HfTlAlP2 (P-4m2)

HfTlAlP2 was derived from TiTlAlAs2 (P-4m2; itself a randomly generated crystal) by replacing Ti by Hf, then replacing As by P.

We optimised the atoms and lattice with plane-wave PBEsol in Quantum ESPRESSO, keeping the symmetry. For comparison we relaxed it with the machine-learned potential PET-OMAD-S and PBE (VASP).

Computing times, on virtual CPUs of a shared server
Method | k-points | One run
PBEsol (Quantum ESPRESSO) | 9×9×5 | 1.7 min on 6 CPUs
PBE (VASP) | 9×9×5 | not given
r2SCAN+rVV10 (VASP) | 9×9×5 | not given
PET-OMAD-S | n/a | under 1 s on 1 CPU
One run is the wall time to compute the 5-atom cell from scratch, at fixed geometry with those k-points, plus any analysis of its bands, orbitals and charges, which differs between methods.

A machine-learned potential finds that this structure, once disturbed, distorts and gains at least 104 meV per atom. The density of states is a broadened average over interpolated bands, and can be 20% or more from the value at the Fermi level itself. The formation energy's elemental references include orthorhombic P.

Property | Method and value
Formation energy (eV/atom) | PBEsol gives −0.221, PET-OMAD-S gives −0.231, PBE gives −0.257
Volume per atom (Å³) | PBEsol gives 24.58, PET-OMAD-S gives 24.32, PBE gives 26.41
Density of states at E_F (states/eV per atom) | PBEsol gives 0.75, PBE gives 0.75
Highest phonon at Γ (cm⁻¹) | PET-OMAD-S gives 315

It has no band gap in PBEsol.

At 0 K, local-orbital PBEsol in the program CP2K finds almost no stiffness against one strain.

The crystal is tetragonal (P-4m2). Its primitive cell in extended XYZ format, in Å:
5
Lattice="4.0419 0 0 0 4.0419 0 0 0 7.522" pbc="T T T"
Al 0 0 0
Hf 2.021 2.021 0
P 2.021 0 1.522
P 0 2.021 6
Tl 0 0 3.761